Relaxed surfaces of Bi6MoO12 (R-3)

Miller indices refer to the conventional cell with roughly a = 10.4 Å, c = 9.5 Å. A slab's termination, or an adsorbate's site, needn't be the most stable one. Unless it was free, the lattice is the bulk crystal's, which may come from another functional.

A (0001) slab (24 Bi, 4 Mo and 48 O atoms), relaxed in r2SCAN with the first 32 atoms held:
76
Lattice="10.4074 0 0 5.2037 9.0131 0 0 0 26.1099" pbc="T T F"
O 3.956 1.559 11.002
O 7.08 2.647 11.002
O 4.576 4.808 11.002
Bi 5.954 0.853 11.433
Bi 2.965 3.43 11.433
Bi 6.692 4.73 11.433
Mo 10.407 6.009 11.496
Bi 9.657 2.152 11.559
Bi 14.123 7.287 11.559
Bi 7.442 8.587 11.559
O 8.532 0.358 11.99
O 1.248 1.446 11.99
O 5.832 7.21 11.99
O 9.312 4.853 12.584
O 11.956 5.638 12.584
O 9.955 7.535 12.584
O 5.657 1.478 13.526
O 3.655 3.375 13.526
O 6.299 4.16 13.526
O 9.779 1.804 14.12
O 14.363 7.567 14.12
O 7.08 8.655 14.12
Bi 8.169 0.426 14.551
Bi 1.488 1.726 14.551
Mo 5.204 3.004 14.614
Bi 5.954 6.861 14.551
Bi 8.919 4.283 14.677
Bi 12.646 5.583 14.677
Bi 9.657 8.16 14.677
O 11.036 4.205 15.108
O 8.532 6.367 15.108
O 11.655 7.454 15.108
O 8.846 0.338 7.34
O 1.073 1.184 7.34
O 5.692 7.492 7.34
O 9.186 4.556 7.976
O 12.276 5.678 7.976
O 9.76 7.793 7.976
Mo 0 0 8.075
Bi 11.202 3.911 8.339
Bi 8.193 6.37 8.339
Bi 11.827 7.746 8.339
Bi 3.565 1.182 8.661
Bi 7.601 2.496 8.661
Bi 4.445 5.335 8.661
O 5.922 1.109 9.015
O 3.203 3.33 9.015
O 6.486 4.574 9.015
O 9.551 1.592 9.481
O 14.66 7.475 9.481
O 7.011 8.959 9.481
O 10.918 4.475 10.414
O 8.824 6.334 10.414
O 11.481 7.218 10.414
O 4.13 1.796 15.696
O 6.787 2.679 15.696
O 4.694 4.538 15.696
O 8.6 0.054 16.629
O 0.951 1.538 16.629
O 6.06 7.421 16.629
O 9.125 4.439 17.095
O 12.408 5.683 17.095
O 9.689 7.904 17.095
Bi 11.166 3.678 17.449
Bi 8.01 6.517 17.449
Bi 12.046 7.831 17.449
Bi 3.784 1.267 17.771
Bi 7.418 2.644 17.771
Bi 4.409 5.102 17.771
Mo 0 0 18.035
O 5.851 1.22 18.134
O 3.335 3.336 18.134
O 6.425 4.457 18.134
O 9.919 1.521 18.769
O 14.538 7.829 18.769
O 6.765 8.676 18.769

A (01-12) slab (18 Bi, 3 Mo and 36 O atoms), relaxed in r2SCAN:
57
Lattice="6.7696 0 0 0 10.4074 0 0 0 26.5482" pbc="T T F"
Bi 0.69 9.855 7.529
O 5.301 9.414 7.615
O 1.885 4.355 7.722
O 4.409 1.609 7.942
Bi 0.229 3.205 8.073
O 0.847 7.973 8.294
Bi 5.604 7.017 8.681
O 2.701 10.008 8.703
O 5.583 4.562 8.781
Mo 4.417 0.149 8.869
O 6.682 0.498 9.22
Bi 3.326 4.016 9.315
O 3.422 6.119 9.407
O 1.014 3.238 10.095
O 4.797 8.544 10.053
Bi 2.161 7.581 10.244
O 0.198 6.446 10.43
O 4.307 0.834 10.543
Bi 1.071 0.873 11.022
Bi 6.478 4.477 11.402
O 3.588 4.26 11.729
O 0.516 9.299 11.853
O 6.404 1.967 12.127
Bi 5.401 8.121 12.098
O 2.919 6.867 12.272
Bi 4.364 1.435 12.74
O 1.164 4.792 12.943
O 4.268 9.692 12.982
Mo 3.078 5.204 13.274
O 1.887 0.716 13.566
O 4.992 5.616 13.605
Bi 1.792 8.972 13.809
O 3.236 3.541 14.276
O 6.521 8.441 14.422
Bi 0.755 2.286 14.451
O 5.64 1.109 14.695
O 2.568 6.147 14.819
Bi 6.448 5.931 15.147
Bi 5.085 9.535 15.526
O 1.849 9.573 16.006
O 5.958 3.962 16.118
Bi 3.995 2.826 16.304
O 1.358 1.864 16.496
O 5.141 7.169 16.453
O 2.734 4.289 17.142
Bi 2.83 6.391 17.233
O 6.244 9.91 17.328
Mo 1.739 10.258 17.68
O 3.455 0.4 17.845
O 0.573 5.846 17.767
Bi 0.552 3.39 17.867
O 5.309 2.435 18.254
Bi 5.927 7.202 18.475
O 1.747 8.798 18.607
O 4.271 6.052 18.826
O 0.854 0.994 18.933
Bi 5.465 0.552 19.02

A (11-23) slab (24 Bi, 4 Mo and 48 O atoms), relaxed in r2SCAN with the first 30 atoms held:
76
Lattice="6.7696 0 0 1.2306 16.1537 0 0 0 25.0138" pbc="T T F"
O 2.906 3.617 10.469
Bi 0.914 8.179 10.459
O 0.486 6.065 10.629
O 1.222 1.458 10.799
Bi 5.396 4.985 10.838
Mo 3.078 1.828 11.17
O 4.934 2.199 11.54
Bi 1.99 14.826 11.501
O 6.901 13.745 11.71
O 3.25 0.04 11.87
O 6.29 8.955 11.916
Bi 6.472 11.632 11.88
O 3.602 11.212 12.115
O 4.371 6.28 12.235
Bi 4.242 8.432 12.375
Bi 1.914 5.282 12.639
O 1.784 7.435 12.779
O 2.553 2.502 12.899
Bi 6.453 2.083 13.134
O 6.636 4.759 13.098
O 2.906 13.675 13.144
O 7.255 16.123 13.304
O 1.222 11.516 13.474
Bi 5.396 15.042 13.513
Mo 3.078 11.886 13.844
Bi 0.76 8.73 14.176
O 4.934 12.256 14.214
O 5.67 7.649 14.385
O 3.25 10.098 14.545
Bi 5.242 5.536 14.555
Bi 3.116 1.21 7.36
O 3.572 7.78 7.358
O 2.854 3.275 7.472
O 1.12 0.815 7.727
Bi 2.24 14.355 7.846
O 4.392 14.915 7.808
O 1.913 12.163 8.013
O 4.52 10.098 8.34
Bi 6.665 11.023 8.27
Mo 4.52 8.176 8.709
O 6.406 8.441 8.663
Bi 2.052 4.647 8.756
O 6.995 3.685 9.031
Bi 6.565 1.611 9.194
O 7.52 15.19 9.254
O 3.619 1.112 9.438
O 4.7 6.439 9.381
O 5.5 12.445 9.368
Bi 3.233 11.449 9.664
Bi 5.384 14.651 9.693
O 3.015 13.738 9.914
O 0.865 10.767 10.193
O 3.56 8.673 10.261
O 5.29 2.948 14.821
O 2.596 5.042 14.753
O 4.371 16.13 15.1
Bi 2.922 2.266 15.35
Bi 2.002 15.217 15.321
O 0.656 1.27 15.646
O 1.455 7.276 15.633
O 2.536 12.603 15.576
Bi 6.361 12.104 15.82
O 6.636 14.678 15.76
O 5.931 10.029 15.983
Mo 1.635 5.539 16.305
Bi 4.104 9.067 16.258
O 6.52 5.273 16.35
Bi 6.26 2.691 16.744
O 1.636 3.617 16.674
O 4.243 1.552 17.001
O 2.994 14.954 17.205
Bi 5.146 15.513 17.168
O 5.036 12.9 17.287
O 3.301 10.439 17.542
O 2.584 5.934 17.656
Bi 3.039 12.504 17.654

A (21-34) slab (36 Bi, 6 Mo and 72 O atoms), relaxed in r2SCAN with the first 38 atoms held:
114
Lattice="6.7696 0 0 2.4611 22.4097 0 0 0 25.1838" pbc="T T F"
O 2.906 2.078 11.146
O 3.683 22.305 11.216
O 5.602 10.883 11.289
O 7.52 13.578 11.292
O 3.784 7.053 11.497
Mo 3.078 0.219 11.628
O 7.255 4.49 11.597
Bi 3.145 9.845 11.571
Bi 7.703 16.239 11.575
Bi 3.221 19.456 11.58
Bi 5.396 3.392 11.675
Bi 0.914 6.609 11.68
Bi 5.472 13.003 11.684
O 8.131 18.358 11.659
O 4.833 15.795 11.759
O 4.934 0.543 12.04
O 1.097 9.27 11.964
O 3.015 11.965 11.967
O 5.711 20.77 12.11
O 2.452 15.934 13.144
O 4.137 18.117 13.074
O 4.371 4.512 13.217
O 6.29 7.206 13.22
O 2.553 0.682 13.425
Bi 1.914 3.473 13.499
Bi 6.472 9.868 13.503
Bi 1.99 13.084 13.508
O 8.486 20.529 13.525
Bi 6.453 0.237 13.608
Bi 4.242 6.632 13.612
O 6.901 11.986 13.587
Mo 4.308 16.257 13.556
Bi 6.626 19.431 13.603
O 3.602 9.423 13.687
O 6.636 2.899 13.892
O 1.784 5.593 13.895
O 4.48 14.398 14.038
O 6.164 16.581 13.968
O 5.473 13.829 6.579
Bi 7.626 16.216 7.561
O 5.423 1.007 7.728
O 4.035 11.796 7.729
Bi 3.173 0 7.751
Bi 2.868 9.582 7.846
O 2.852 16.64 7.819
O 7.193 4.212 7.863
Bi 6.985 6.454 7.942
O 1.011 8.614 7.904
Bi 3.479 19.432 7.891
O 5.629 19.659 7.88
O 4.779 6.252 7.967
Mo 5.43 12.845 7.977
O 2.542 1.953 8.105
Bi 5.377 3.092 8.095
O 3.624 21.595 8.239
O 6.749 11.64 8.338
O 7.367 14.305 8.407
O 3.992 8.451 9.245
O 2.331 6.196 9.294
O 6.961 17.181 9.321
O 8.538 20.03 9.259
Bi 1.848 3.332 9.496
O 4.831 13.659 9.532
Bi 4.27 16.19 9.503
Bi 8.808 22.4 9.545
O 2.032 10.51 9.572
Bi 2.017 13.288 9.637
O 6.648 2.378 9.723
Mo 4.042 6.526 9.663
Bi 6.729 9.755 9.678
O 3.979 18.369 9.83
Bi 6.58 19.328 9.766
O 6.155 22.049 9.788
O 6.311 6.939 9.954
O 4.505 4.728 10.111
O 2.496 15.35 10.308
O 4.891 1.127 14.876
O 2.881 11.748 15.073
O 1.075 9.537 15.229
O 3.693 16.837 15.396
Bi 3.267 19.558 15.418
O 5.869 20.517 15.353
Bi 5.37 3.188 15.547
Bi 7.427 6.722 15.506
Mo 3.345 9.951 15.521
O 7.508 14.098 15.46
O 5.355 5.967 15.612
Bi 7.809 16.486 15.639
Bi 3.117 0.287 15.681
O 2.555 2.817 15.652
Bi 5.538 13.145 15.688
O 3.394 8.026 15.938
O 5.055 10.28 15.89
O 8.079 18.856 15.925
O 2.886 21.705 15.863
O 6.789 2.172 16.777
O 0.637 4.836 16.846
O 6.223 17.292 16.945
Bi 2.009 13.385 17.089
O 4.844 14.524 17.079
Mo 1.957 3.631 17.207
Bi 7.171 10.022 17.242
O 2.608 10.225 17.217
Bi 4.518 6.894 17.337
O 6.375 7.862 17.28
O 6.963 12.264 17.321
O 4.218 19.227 17.304
Bi 6.368 19.454 17.293
Bi 4.214 16.477 17.433
O 6.996 22.247 17.365
O 3.352 4.68 17.455
O 1.963 15.469 17.455
Bi 6.53 0.261 17.623
O 1.913 2.648 18.604
